Relaxed point defects in Y3BiO6 (R-3)

Each is one defect in a periodic cell, named by the atoms that it adds and removes. Nearby atoms may have rearranged, and its site needn't be the most stable one. Unless it was free, the lattice is the bulk crystal's, which may come from another functional.

One Y vacancy (Bi6O36Y17, charge -3), loosely relaxed in r2SCAN:
59
Lattice="4.843 -8.3884 0 -4.843 -8.3884 0 0 0 -11.4793" pbc="T T T"
Bi -0.048 -16.648 -11.314
O -1.232 -12.498 -10.926
O 1.943 -11.487 -10.724
O -0.866 -9.28 -10.654
O 2.919 -8.593 -10.292
Y 0.926 -7.826 -10.071
Y 1.519 -3.718 -10.114
Y -2.404 -5.321 -10.028
O -3.61 -7.114 -9.933
O 0.612 -1.579 -9.934
Bi -0.026 -11.303 -9.498
O 1.553 -5.821 -9.439
O -0.646 -4.024 -9.321
Y 3.292 -10.376 -9.095
O -1.043 -6.975 -9.055
Y -2.454 -8.732 -9.033
O -2.167 -11.005 -8.39
O 1.207 -9.454 -8.389
O 1.244 -12.838 -8.34
Bi 0.085 -5.562 -7.757
O 3.655 -10.085 -6.879
O -2.795 -8.578 -6.817
O -0.794 -14.9 -6.615
Y 0.91 -13.43 -6.296
Y 1.501 -9.276 -6.251
Y -2.396 -10.86 -6.199
O 0.685 -7.165 -6.112
O -1.671 -5.357 -6.047
O 1.086 -4.233 -6.014
Bi -0.009 -16.721 -5.698
O -1.022 -12.483 -5.361
O 1.715 -11.416 -5.401
O -0.621 -9.577 -5.449
Y -1.443 -7.462 -5.267
Y 2.4 -5.913 -5.253
Y -0.889 -3.376 -5.252
O -3.573 -6.722 -4.572
O 0.901 -1.948 -4.561
O 2.729 -8.228 -4.536
Bi 0.042 -11.135 -3.855
O -1.186 -7.344 -3.062
O 2.05 -5.786 -3.063
O -0.927 -3.682 -3.064
Y -3.372 -6.519 -2.392
Y 0.873 -2.182 -2.384
O 0.67 -12.761 -2.319
O -1.709 -10.924 -2.307
Y 2.458 -8.067 -2.343
O 1.044 -9.83 -2.152
Bi -0.018 -5.59 -1.952
O -0.655 -15.141 -1.639
O 3.794 -9.728 -1.582
O -3.148 -8.624 -1.562
Y -1.463 -13.036 -1.497
Y 2.374 -11.493 -1.399
Y -0.936 -8.977 -1.371
O 1.15 -3.896 -0.851
O 0.783 -7.436 -0.813
O -2.066 -5.413 -0.804

One Y vacancy (Bi6O36Y17, charge -2, atomic moments summing to 0.9 μB), loosely relaxed in r2SCAN:
59
Lattice="4.843 -8.3884 0 -4.843 -8.3884 0 0 0 -11.4793" pbc="T T T"
Bi -0.042 -16.7 -11.386
O -1.224 -12.47 -10.904
O 1.941 -11.473 -10.711
O -0.836 -9.287 -10.633
O 2.964 -8.543 -10.346
Y 0.922 -7.796 -10.07
O -3.596 -7.148 -10.137
Y -2.389 -5.3 -10.052
Y 1.517 -3.737 -10.116
O 0.607 -1.56 -10.026
Bi -0.026 -11.31 -9.481
O 1.538 -5.812 -9.407
O -0.649 -4.001 -9.308
Y 3.304 -10.357 -9.098
Y -2.457 -8.74 -9.066
O -1.086 -6.963 -9.089
O 1.229 -12.904 -8.362
O -2.208 -10.98 -8.414
O 1.263 -9.413 -8.424
Bi 0.051 -5.564 -7.724
O 3.662 -10.087 -6.887
O -2.804 -8.565 -6.842
O -0.8 -14.904 -6.607
Y 0.908 -13.442 -6.293
Y 1.508 -9.263 -6.261
Y -2.412 -10.857 -6.209
O 0.671 -7.166 -6.094
O -1.681 -5.362 -6.011
O 1.074 -4.237 -6.026
Bi -0.012 -16.724 -5.701
O -0.623 -9.59 -5.466
O -1.025 -12.477 -5.364
O 1.701 -11.409 -5.414
Y -1.46 -7.481 -5.255
Y 2.4 -5.914 -5.253
Y -0.9 -3.365 -5.25
O 0.913 -1.948 -4.553
O 2.726 -8.241 -4.525
O -3.589 -6.732 -4.545
Bi 0.034 -11.135 -3.877
O -1.247 -7.405 -3.03
O 2.139 -5.818 -3.036
O -0.933 -3.609 -3.045
Y -3.346 -6.511 -2.379
Y 0.881 -2.214 -2.389
O 0.663 -12.781 -2.307
O -1.716 -10.916 -2.287
Y 2.444 -8.062 -2.343
O 1.056 -9.819 -2.133
Bi -0.009 -5.593 -1.99
O -0.629 -15.189 -1.498
Y -1.454 -13.026 -1.466
O 3.831 -9.696 -1.503
O -3.201 -8.629 -1.452
Y 2.361 -11.497 -1.395
Y -0.925 -8.991 -1.345
O 1.146 -3.952 -0.864
O 0.762 -7.405 -0.822
O -2.011 -5.376 -0.83

One Bi vacancy (Bi5O36Y18, charge -3), loosely relaxed in r2SCAN:
59
Lattice="4.843 -8.3884 0 -4.843 -8.3884 0 0 0 -11.4793" pbc="T T T"
O -1.201 -12.909 -10.718
O 2.094 -11.366 -10.719
O -0.887 -9.287 -10.714
Y 0.922 -7.834 -10.063
Y -2.397 -5.272 -10.057
Y 1.485 -3.675 -10.058
O 3.067 -8.153 -9.836
O -3.747 -6.964 -9.817
O 0.69 -1.656 -9.826
Bi 0.005 -11.186 -9.55
Y -0.878 -14.675 -9.208
Y 3.466 -10.203 -9.212
Y -2.577 -8.675 -9.208
O -1.028 -6.927 -9.247
O 1.68 -5.823 -9.236
O -0.636 -4.028 -9.25
O 0.888 -12.985 -8.403
O -1.998 -11.037 -8.401
O 1.127 -9.52 -8.405
Bi 0 -5.591 -7.714
O -0.854 -14.9 -6.905
O 3.643 -10.068 -6.908
O -2.782 -8.593 -6.903
Y 0.893 -13.411 -6.244
Y -2.37 -10.85 -6.236
Y 1.481 -9.302 -6.242
O 0.652 -7.189 -6.079
O -1.71 -5.358 -6.073
O 1.057 -4.228 -6.071
Bi -4.841 -8.389 -5.737
O -1.054 -12.55 -5.411
O 1.714 -11.419 -5.41
O -0.65 -9.588 -5.405
Y -1.481 -7.478 -5.24
Y 2.376 -5.929 -5.248
Y -0.891 -3.365 -5.24
O 2.781 -8.186 -4.581
O -3.64 -6.705 -4.576
O 0.859 -1.881 -4.58
Bi 0.002 -11.185 -3.772
O -1.122 -7.255 -3.079
O 2.001 -5.74 -3.083
O -0.885 -3.797 -3.082
Y 2.582 -8.105 -2.278
Y -3.466 -6.579 -2.271
Y 0.88 -2.098 -2.277
O 0.639 -12.75 -2.236
O -1.677 -10.955 -2.249
O 1.03 -9.85 -2.236
Bi 0 -5.592 -1.931
O -0.689 -15.122 -1.657
O 3.749 -9.814 -1.666
O -3.064 -8.625 -1.645
Y -1.483 -13.102 -1.426
Y 2.401 -11.506 -1.429
Y -0.92 -8.942 -1.421
O 0.892 -7.495 -0.77
O -2.094 -5.41 -0.767
O 1.205 -3.865 -0.766

One interstitial O atom (Bi6O37Y18, charge -2), loosely relaxed in r2SCAN:
61
Lattice="4.843 -8.3884 0 -4.843 -8.3884 0 0 0 -11.4793" pbc="T T T"
O -1.155 -12.801 -10.673
O 1.981 -11.379 -10.672
O -0.823 -9.377 -10.67
O 3.032 -8.187 -10.212
O -3.764 -6.922 -10.218
O 0.735 -1.669 -10.216
Y 0.863 -7.84 -10.064
Y -2.373 -5.216 -10.06
Y 1.517 -3.723 -10.061
Bi 0.001 -11.183 -9.488
O -1.127 -6.955 -9.208
O 1.747 -5.89 -9.206
O -0.612 -3.933 -9.206
Y -0.821 -14.788 -8.998
Y 3.533 -10.094 -8.999
Y -2.708 -8.664 -9.001
O 0.888 -13.207 -8.402
O -2.191 -10.936 -8.399
O 1.309 -9.407 -8.399
O -4.84 -8.39 -8.23
Bi 0.002 -5.593 -7.671
O -0.923 -14.763 -6.745
O 3.562 -10.197 -6.745
O -2.631 -8.594 -6.745
Y 0.905 -13.399 -6.19
Y -2.366 -10.863 -6.185
Y 1.469 -9.294 -6.187
O 0.632 -7.171 -6.082
O -1.683 -5.348 -6.084
O 1.053 -4.255 -6.08
Bi 0 0 -6.013
O -1.063 -12.498 -5.33
O 1.676 -11.453 -5.328
O -0.604 -9.603 -5.321
Y -1.453 -7.468 -5.215
Y 2.355 -5.909 -5.22
Y -0.898 -3.393 -5.215
O 2.695 -8.183 -4.608
O -3.592 -6.629 -4.607
O 0.901 -1.956 -4.611
Bi 0.005 -11.188 -3.786
O -1.191 -7.306 -3.024
O 2.082 -5.768 -3.028
O -0.887 -3.708 -3.026
Y 2.444 -8.059 -2.436
Y -3.354 -6.477 -2.437
Y 0.914 -2.244 -2.443
O 0.67 -12.767 -2.188
O -1.703 -10.969 -2.201
O 1.036 -9.817 -2.191
Bi 0.003 -5.591 -1.903
O -0.641 -15.179 -1.68
O 3.783 -9.743 -1.689
O -3.135 -8.633 -1.673
Y -1.446 -13.089 -1.378
Y 2.377 -11.482 -1.378
Y -0.923 -8.979 -1.375
O 0.797 -7.463 -0.786
O -2.014 -5.341 -0.783
O 1.228 -3.966 -0.786
Bi -0.002 -0.002 -0.111

One interstitial O atom (Bi6O37Y18, charge -1, atomic moments summing to 0.9 μB), loosely relaxed in r2SCAN:
61
Lattice="4.843 -8.3884 0 -4.843 -8.3884 0 0 0 -11.4793" pbc="T T T"
O -1.153 -12.765 -10.656
O 1.951 -11.396 -10.652
O -0.789 -9.4 -10.654
O 3.07 -8.185 -10.313
O -3.785 -6.955 -10.309
O 0.713 -1.637 -10.313
Y 0.858 -7.821 -10.072
Y -2.358 -5.223 -10.069
Y 1.505 -3.734 -10.069
Bi 0.002 -11.185 -9.471
O -1.135 -6.964 -9.223
O 1.755 -5.895 -9.213
O -0.612 -3.925 -9.214
Y -0.821 -14.773 -8.997
Y 3.523 -10.104 -9.001
Y -2.697 -8.67 -9.004
O 0.906 -13.276 -8.426
O -2.262 -10.913 -8.427
O 1.365 -9.356 -8.425
O 0 -0.001 -8.271
Bi 0.001 -5.593 -7.646
O -0.928 -14.767 -6.754
O 3.567 -10.198 -6.756
O -2.634 -8.588 -6.759
Y 0.912 -13.415 -6.194
Y -2.383 -10.861 -6.192
Y 1.476 -9.283 -6.193
O 0.631 -7.162 -6.069
O -1.673 -5.351 -6.069
O 1.045 -4.263 -6.071
Bi -4.841 -8.389 -6.029
O -1.058 -12.492 -5.34
O 1.668 -11.452 -5.342
O -0.602 -9.613 -5.34
Y -1.463 -7.485 -5.208
Y 2.373 -5.911 -5.209
Y -0.905 -3.376 -5.207
O 2.704 -8.192 -4.597
O -3.602 -6.632 -4.596
O 0.905 -1.947 -4.6
Bi 0.005 -11.185 -3.809
O -1.242 -7.355 -3.003
O 2.149 -5.791 -3.002
O -0.904 -3.634 -3.001
Y 2.436 -8.056 -2.431
Y -3.347 -6.472 -2.43
Y 0.915 -2.253 -2.435
O 0.665 -12.78 -2.182
O -1.712 -10.958 -2.191
O 1.053 -9.812 -2.174
Bi 0.002 -5.592 -1.935
O -0.627 -15.22 -1.58
O 3.814 -9.709 -1.583
O -3.176 -8.623 -1.571
Y -1.442 -13.074 -1.364
Y 2.362 -11.485 -1.362
Y -0.914 -8.989 -1.36
O 0.768 -7.432 -0.799
O -1.978 -5.33 -0.795
O 1.218 -4.006 -0.798
Bi 0.001 -0.001 -0.112

One interstitial Y atom (Bi6O36Y19, charge +3), loosely relaxed in r2SCAN:
61
Lattice="4.843 -8.3884 0 -4.843 -8.3884 0 0 0 -11.4793" pbc="T T T"
O -1.263 -12.825 -10.796
O 2.055 -11.463 -10.791
O -0.778 -9.275 -10.796
Y 0.981 -7.767 -10.086
Y -2.374 -5.36 -10.08
Y 1.392 -3.655 -10.085
Bi 0.004 -11.185 -9.701
O 0.56 -1.548 -9.653
O 3.22 -8.092 -9.645
O -3.777 -7.13 -9.635
O -0.964 -6.968 -9.279
O 1.677 -5.74 -9.273
O -0.71 -4.065 -9.263
Y -0.998 -14.262 -9.176
Y 3.17 -10.502 -9.18
Y -2.162 -8.781 -9.186
O 0.859 -12.999 -8.502
O -2.003 -11.021 -8.504
O 1.145 -9.535 -8.501
Y 0.001 -16.772 -8.003
Bi 0.002 -5.593 -7.643
O -2.895 -8.611 -6.957
O -0.786 -14.988 -6.945
O 3.69 -9.963 -6.948
Y 0.924 -13.384 -6.297
Y -2.365 -10.888 -6.297
Y 1.448 -9.283 -6.296
O 0.665 -7.175 -6.089
O -1.702 -5.373 -6.098
O 1.039 -4.228 -6.092
O -1.04 -12.567 -5.486
O 1.725 -11.395 -5.483
O -0.676 -9.588 -5.487
Y -1.433 -7.487 -5.238
Y 2.365 -5.883 -5.243
Y -0.923 -3.399 -5.236
Bi 4.84 -8.389 -5.095
O 2.721 -8.194 -4.545
O -3.608 -6.647 -4.546
O 0.895 -1.937 -4.547
Bi 0.003 -11.183 -3.883
O -1.203 -7.298 -3.055
O 2.079 -5.784 -3.057
O -0.875 -3.698 -3.053
O 0.641 -12.771 -2.305
O -1.694 -10.942 -2.308
O 1.058 -9.838 -2.3
Y 2.42 -8.049 -2.346
Y -3.332 -6.46 -2.347
Y 0.918 -2.272 -2.347
Bi 0.001 -5.593 -1.931
O -0.625 -15.209 -1.514
Y -1.474 -13.062 -1.492
Y 2.365 -11.521 -1.489
O 3.802 -9.714 -1.504
Y -0.885 -8.969 -1.488
O -3.167 -8.633 -1.499
O 0.904 -7.457 -0.785
O -2.068 -5.432 -0.784
O 1.171 -3.881 -0.785
Bi 0 -16.773 -0.031

One interstitial Y atom (Bi6O36Y19, charge +2, atomic moments summing to 0.8 μB), loosely relaxed in r2SCAN:
61
Lattice="4.843 -8.3884 0 -4.843 -8.3884 0 0 0 -11.4793" pbc="T T T"
Bi -4.84 -8.383 -11.442
O -1.265 -12.817 -10.806
O 2.045 -11.471 -10.802
O -0.773 -9.275 -10.804
Y 0.982 -7.774 -10.101
Y -2.381 -5.356 -10.095
Y 1.401 -3.653 -10.1
Bi 0.003 -11.186 -9.708
O 3.231 -8.11 -9.593
O -3.798 -7.129 -9.575
O 0.571 -1.532 -9.603
O -0.971 -6.964 -9.33
O 1.676 -5.748 -9.32
O -0.702 -4.064 -9.324
Y -0.986 -14.294 -9.182
Y 3.192 -10.478 -9.191
Y -2.199 -8.775 -9.189
O 0.875 -12.99 -8.516
O -2.004 -11.038 -8.515
O 1.131 -9.525 -8.517
Y -4.838 -8.384 -7.751
Bi -0.001 -5.59 -7.684
O -0.842 -14.896 -6.982
O 3.638 -10.059 -6.99
O -2.789 -8.609 -6.988
Y 0.921 -13.373 -6.305
Y -2.354 -10.89 -6.302
Y 1.44 -9.293 -6.305
O 0.638 -7.174 -6.153
O -1.688 -5.347 -6.153
O 1.053 -4.252 -6.149
O -1.04 -12.557 -5.465
O 1.715 -11.401 -5.463
O -0.665 -9.593 -5.468
Y -1.449 -7.481 -5.289
Y 2.363 -5.901 -5.292
Y -0.909 -3.388 -5.287
Bi 0 0.001 -4.704
O 2.606 -8.205 -4.594
O -3.557 -6.546 -4.598
O 0.956 -2.027 -4.596
Bi 0.003 -11.181 -3.878
O -1.224 -7.307 -3.08
O 2.097 -5.799 -3.081
O -0.872 -3.675 -3.077
Y 2.442 -8.06 -2.354
Y -3.35 -6.474 -2.358
Y 0.914 -2.248 -2.357
O 0.633 -12.782 -2.293
O -1.7 -10.928 -2.293
O 1.072 -9.84 -2.281
Bi 0.002 -5.592 -1.967
O -0.639 -15.193 -1.454
Y -1.483 -13.061 -1.494
Y 2.37 -11.53 -1.49
Y -0.88 -8.96 -1.487
O 3.798 -9.735 -1.439
O -3.148 -8.626 -1.442
O 0.911 -7.443 -0.81
O -2.061 -5.447 -0.808
O 1.157 -3.881 -0.811

One interstitial Bi atom (Bi7O36Y18, charge +5), loosely relaxed in r2SCAN:
61
Lattice="4.843 -8.3884 0 -4.843 -8.3884 0 0 0 -11.4793" pbc="T T T"
O -1.227 -12.818 -10.82
O 2.038 -11.433 -10.816
O -0.797 -9.301 -10.818
Y 0.984 -7.793 -10.102
Y -2.393 -5.343 -10.092
Y 1.419 -3.642 -10.099
Bi 0.007 -11.186 -9.697
O 3.231 -8.095 -9.662
O 0.562 -1.54 -9.651
O -3.782 -7.134 -9.635
O -0.955 -6.951 -9.312
O 1.661 -5.741 -9.311
O -0.698 -4.078 -9.303
Y -1.013 -14.232 -9.165
Y 3.156 -10.528 -9.163
Y -2.131 -8.779 -9.165
O 0.888 -12.987 -8.474
O -2.006 -11.051 -8.472
O 1.124 -9.51 -8.47
Bi -4.834 -8.375 -7.969
Bi 0.003 -5.593 -7.694
O -0.878 -14.77 -6.914
O 3.549 -10.149 -6.908
O -2.669 -8.639 -6.913
Y 0.919 -13.402 -6.278
Y -2.375 -10.879 -6.277
Y 1.461 -9.285 -6.269
O 0.65 -7.207 -6.084
O -1.719 -5.347 -6.093
O 1.074 -4.225 -6.07
O -0.984 -12.485 -5.233
O 1.627 -11.399 -5.224
O -0.631 -9.678 -5.232
Y -1.424 -7.452 -5.225
Y 2.324 -5.895 -5.224
Y -0.901 -3.432 -5.224
Bi 4.842 -8.387 -5.116
O 2.75 -8.17 -4.565
O -3.603 -6.684 -4.568
O 0.857 -1.924 -4.567
Bi 0.007 -11.184 -3.872
O -1.19 -7.216 -3.023
O 2.005 -5.813 -3.023
O -0.812 -3.75 -3.02
O 0.606 -12.697 -2.508
O -1.617 -10.958 -2.519
O 1 -9.901 -2.505
Y 2.431 -8.041 -2.369
Y -3.334 -6.475 -2.373
Y 0.904 -2.265 -2.37
Bi 0.001 -5.589 -1.862
O -0.62 -15.189 -1.542
Y -1.497 -13.078 -1.5
Y 2.386 -11.532 -1.504
O 3.777 -9.721 -1.541
Y -0.887 -8.941 -1.498
O -3.153 -8.651 -1.544
O 0.91 -7.594 -0.825
O -2.194 -5.372 -0.822
O 1.285 -3.802 -0.82
Bi -4.841 -8.389 -0.043

One interstitial Bi atom (Bi7O36Y18, charge +3), loosely relaxed in r2SCAN:
61
Lattice="4.843 -8.3884 0 -4.843 -8.3884 0 0 0 -11.4793" pbc="T T T"
O -1.212 -12.866 -10.707
O 1.811 -11.457 -10.679
O -1.046 -9.218 -10.704
O 3.057 -7.999 -10.271
Y 1.529 -3.802 -10.218
Y 0.755 -7.687 -10.149
Y -2.447 -5.227 -9.957
O -3.793 -6.995 -9.746
O 0.597 -1.559 -9.6
Bi -0.155 -11.2 -9.513
Y 2.977 -10.014 -9.506
O 1.645 -5.799 -9.305
O -1.07 -6.831 -9.066
O -0.721 -3.754 -9.145
Y -0.956 -14.582 -9.044
Y -2.419 -8.593 -8.984
O 1.061 -9.346 -8.585
O 0.746 -13.002 -8.426
O -2.227 -11.171 -8.269
Bi 0.351 -2.468 -7.706
Bi 0.093 -5.669 -7.513
O 3.516 -9.536 -7.375
O -0.835 -14.877 -6.807
O -2.791 -8.748 -6.792
Y 0.952 -13.392 -6.26
Y 1.503 -9.283 -6.334
O 0.669 -7.211 -6.113
O -1.654 -5.477 -6.073
Y -2.218 -10.955 -5.88
O 1.131 -4.386 -5.761
Bi -0.014 -16.678 -5.612
O 1.905 -11.401 -5.635
O -0.546 -9.624 -5.314
O -0.901 -12.605 -5.19
Y -1.454 -7.565 -5.2
Y 2.465 -5.981 -5.106
Y -0.893 -3.583 -5.009
O -3.614 -6.715 -4.598
O 0.774 -1.979 -4.605
O 2.755 -8.274 -4.546
Bi 0.27 -11.184 -3.766
O -1.165 -7.256 -3.041
O 2.148 -5.904 -2.926
O -0.937 -3.704 -2.923
O -1.611 -10.991 -2.491
Y -3.291 -6.485 -2.405
Y 0.928 -2.243 -2.414
Y 2.494 -8.129 -2.296
O 0.705 -12.814 -2.219
O 1.1 -9.873 -2.07
Bi 0.029 -5.656 -1.892
O -3.129 -8.66 -1.725
O -0.543 -15.251 -1.482
Y -1.401 -13.097 -1.476
Y -0.921 -9.011 -1.448
Y 2.391 -11.574 -1.316
O 3.845 -9.789 -1.335
O 0.77 -7.495 -0.834
O 1.306 -3.867 -0.85
O -2.01 -5.441 -0.663
Bi -4.681 -8.339 -0.048

One interstitial Bi atom (Bi7O36Y18, charge +2, atomic moments summing to 0.9 μB), loosely relaxed in r2SCAN:
61
Lattice="4.843 -8.3884 0 -4.843 -8.3884 0 0 0 -11.4793" pbc="T T T"
Bi -4.722 -8.376 -11.474
O -1.252 -12.924 -10.694
O 1.736 -11.44 -10.745
O -1.026 -9.245 -10.69
O 3.053 -8.066 -10.173
Y 1.443 -3.816 -10.215
Y 0.77 -7.735 -10.116
Y -2.478 -5.26 -10.046
O -3.829 -7.05 -9.744
O 0.601 -1.614 -9.627
Bi -0.18 -11.21 -9.53
Y 2.999 -10.145 -9.471
O -0.78 -3.91 -9.524
O 1.631 -5.818 -9.222
O -1.092 -6.86 -9.143
Y -0.96 -14.583 -9.036
Y -2.423 -8.623 -8.952
O 1.038 -9.403 -8.569
O 0.785 -13.013 -8.429
O -2.17 -11.099 -8.237
Bi 0.419 -2.539 -7.657
Bi 0.006 -5.611 -7.586
O 3.446 -9.737 -7.325
O -0.822 -14.872 -6.823
O -2.597 -8.546 -6.744
Y 0.955 -13.376 -6.258
Y 1.501 -9.25 -6.325
O 0.703 -7.143 -6.142
O -1.657 -5.384 -5.977
Y -2.174 -10.846 -5.865
O 1.136 -4.297 -5.796
Bi 0.043 -16.68 -5.68
O 1.857 -11.371 -5.546
O -0.911 -12.568 -5.251
O -0.496 -9.561 -5.228
Y -1.391 -7.477 -5.18
Y 2.466 -5.933 -5.159
Y -0.895 -3.493 -5.01
O 2.83 -8.243 -4.584
O -3.649 -6.725 -4.591
O 0.835 -1.895 -4.551
Bi 0.245 -11.198 -3.761
O -1.182 -7.269 -2.995
O 2.148 -5.896 -2.959
O -0.908 -3.711 -2.933
O -1.622 -10.986 -2.414
Y -3.329 -6.521 -2.393
Y 0.935 -2.231 -2.387
Y 2.516 -8.124 -2.336
O 0.689 -12.833 -2.203
O 1.111 -9.855 -2.13
Bi 0.021 -5.662 -1.883
O -3.123 -8.663 -1.647
O -0.572 -15.264 -1.45
Y -1.418 -13.11 -1.451
O 3.831 -9.795 -1.371
Y -0.909 -9.011 -1.422
Y 2.386 -11.565 -1.345
O 1.29 -3.887 -0.853
O 0.806 -7.499 -0.814
O -2.041 -5.456 -0.74

O in place of one Y atom (Bi6O37Y17, charge -1), loosely relaxed in r2SCAN:
60
Lattice="4.843 -8.3884 0 -4.843 -8.3884 0 0 0 -11.4793" pbc="T T T"
Bi 0.042 -16.657 -11.446
O -1.283 -12.519 -10.851
O 2.074 -11.551 -10.674
O 2.646 -9.001 -10.741
O -0.855 -9.168 -10.578
O -3.392 -7.167 -10.211
Y 0.919 -7.789 -9.976
Y -2.385 -5.293 -10.024
Y 1.543 -3.67 -10.041
O 0.611 -1.597 -9.892
O 3.171 -8 -9.709
Bi 0.014 -11.302 -9.522
O 1.488 -5.736 -9.078
Y 3.327 -10.278 -9.04
Y -2.475 -8.733 -9.019
O -0.654 -4.03 -8.968
O -1.031 -6.897 -8.861
O 1.117 -12.934 -8.394
O -2.088 -10.953 -8.402
O 1.235 -9.471 -8.375
Bi 0.013 -5.55 -7.644
O 3.694 -9.936 -6.781
O -2.893 -8.573 -6.768
O -0.765 -14.963 -6.532
Y 0.859 -13.412 -6.311
O 0.638 -7.054 -6.26
O 1.007 -4.281 -6.278
Y -2.359 -10.83 -6.224
Y 1.5 -9.265 -6.24
O -1.581 -5.343 -6.248
Bi -0.007 -16.721 -5.556
O -0.626 -9.53 -5.459
O -1.058 -12.473 -5.378
O 1.719 -11.42 -5.441
Y -0.905 -3.319 -5.254
Y -1.47 -7.467 -5.242
Y 2.415 -5.902 -5.238
O -3.45 -6.544 -4.594
O 0.957 -2.116 -4.612
O 2.574 -8.14 -4.547
Bi 0.043 -11.103 -3.796
O -1.181 -7.356 -3.053
O 2.122 -5.726 -3.057
O -0.932 -3.692 -3.103
Y -3.313 -6.436 -2.388
Y 0.904 -2.219 -2.415
O 0.688 -12.702 -2.277
O -1.676 -10.898 -2.265
Y 2.445 -8.027 -2.317
O 1.031 -9.788 -2.114
Bi 0.005 -5.561 -1.946
O 3.833 -9.696 -1.761
O -0.594 -15.123 -1.604
O -3.168 -8.601 -1.531
Y -1.445 -13.017 -1.446
Y 2.423 -11.442 -1.386
Y -0.923 -8.922 -1.312
O -1.99 -5.354 -0.815
O 1.115 -3.878 -0.79
O 0.779 -7.342 -0.722

O in place of one Y atom (Bi6O37Y17, charge -3), loosely relaxed in r2SCAN:
60
Lattice="4.843 -8.3884 0 -4.843 -8.3884 0 0 0 -11.4793" pbc="T T T"
Bi 4.825 -8.415 -11.397
O -1.696 -11.386 -11.293
O 0.218 -13.2 -11.059
O 2.056 -11.299 -10.646
O -0.702 -9.12 -10.483
O 3.076 -8.381 -10.341
O -3.52 -7.353 -10.245
Y -2.591 -5.309 -10.063
Y 1.345 -3.651 -10.135
Y 0.96 -7.731 -10.021
O 0.517 -1.524 -10.008
Bi -0.054 -11.475 -9.753
O 1.547 -5.704 -9.448
O -0.731 -3.983 -9.194
Y 3.251 -10.302 -9.032
Y -2.374 -8.81 -9.011
O -1.14 -6.909 -8.995
O -2.341 -11.024 -8.382
O 1.362 -9.261 -8.377
O 1.203 -12.953 -8.291
Bi 0.011 -5.54 -7.692
O 3.674 -10.097 -6.818
O -2.852 -8.578 -6.804
O -0.843 -14.93 -6.506
Y 0.907 -13.459 -6.254
Y -2.45 -10.901 -6.19
Y 1.482 -9.27 -6.226
O 0.654 -7.177 -5.96
O -1.672 -5.411 -5.984
O 1.061 -4.282 -5.871
Bi 4.823 -8.378 -5.623
O -0.655 -9.643 -5.522
O 1.686 -11.448 -5.444
O -1.032 -12.492 -5.297
Y -1.471 -7.553 -5.197
Y -0.941 -3.385 -5.21
Y 2.387 -5.949 -5.113
O -3.572 -6.775 -4.49
O 0.874 -1.959 -4.514
O 2.686 -8.348 -4.42
Bi 0.026 -11.165 -3.867
O -0.99 -3.557 -3.011
O -1.343 -7.664 -2.949
O 2.275 -5.913 -2.889
O -1.761 -11.065 -2.45
O 0.681 -12.874 -2.427
Y 0.87 -2.348 -2.372
Y -3.306 -6.604 -2.329
Y 2.418 -8.141 -2.249
Bi 0.011 -5.715 -2.023
O 1.041 -9.913 -1.929
O -0.575 -15.369 -1.379
Y -1.29 -13.04 -1.255
Y 2.333 -11.618 -1.33
O 3.866 -9.754 -1.337
O -3.258 -8.771 -1.305
Y -0.985 -9.269 -1.164
O -1.933 -5.444 -0.85
O 1.003 -4.141 -0.873
O 0.741 -7.398 -0.807

O in place of one Y atom (Bi6O37Y17, charge -5), loosely relaxed in r2SCAN:
60
Lattice="4.843 -8.3884 0 -4.843 -8.3884 0 0 0 -11.4793" pbc="T T T"
Bi 0.042 -16.357 -11.225
O -1.506 -12.257 -11.057
O -2.486 -7.676 -10.884
O 1.84 -11.559 -10.678
O -0.588 -9.519 -10.499
O 0.377 -14.105 -10.325
O 2.917 -8.581 -10.298
Y -2.323 -5.556 -10.161
Y 1.393 -3.688 -10.097
Y 0.946 -7.888 -9.917
O 0.634 -1.491 -9.88
Bi 0.025 -12.024 -9.542
O -0.692 -4.043 -9.535
O 1.483 -5.796 -9.199
Y 3.221 -10.408 -9.127
Y -2.225 -8.997 -9.087
O -1.039 -7.087 -8.788
O -2.261 -11.143 -8.32
O 1.281 -9.473 -8.327
O 1.694 -13.012 -8.113
Bi -0.09 -5.471 -7.686
O 3.653 -10.143 -6.883
O -2.866 -8.605 -6.832
O -0.773 -14.819 -6.604
Y -2.439 -10.882 -6.173
Y 1.479 -9.273 -6.242
O 0.649 -7.107 -6.161
Y 0.969 -13.376 -6.137
O 1.067 -4.244 -5.904
Bi -0.02 -16.731 -5.757
O -1.665 -5.356 -5.679
O -0.654 -9.56 -5.532
O 1.67 -11.344 -5.285
O -1.041 -12.447 -5.24
Y -1.487 -7.499 -5.223
Y 2.385 -5.917 -5.233
Y -0.928 -3.327 -5.188
O -3.652 -6.775 -4.559
O 2.655 -8.225 -4.485
O 0.854 -1.889 -4.546
Bi -0.056 -10.968 -3.748
O 2.058 -5.786 -3.056
O -1.308 -7.435 -3.021
O -1.027 -3.503 -3.021
O 0.576 -12.692 -2.375
Y -3.437 -6.483 -2.403
Y 2.379 -8.035 -2.256
Y 0.735 -2.124 -2.345
O -1.825 -10.838 -2.243
O 0.921 -9.737 -1.986
Bi -0.103 -5.556 -2.037
O -3.402 -8.578 -1.667
O -0.719 -15.11 -1.593
Y -1.548 -12.99 -1.537
O 3.69 -9.649 -1.449
Y 2.287 -11.416 -1.343
Y -1.173 -8.866 -1.064
O -2.052 -5.274 -0.956
O 0.985 -3.939 -0.897
O 0.629 -7.277 -0.701
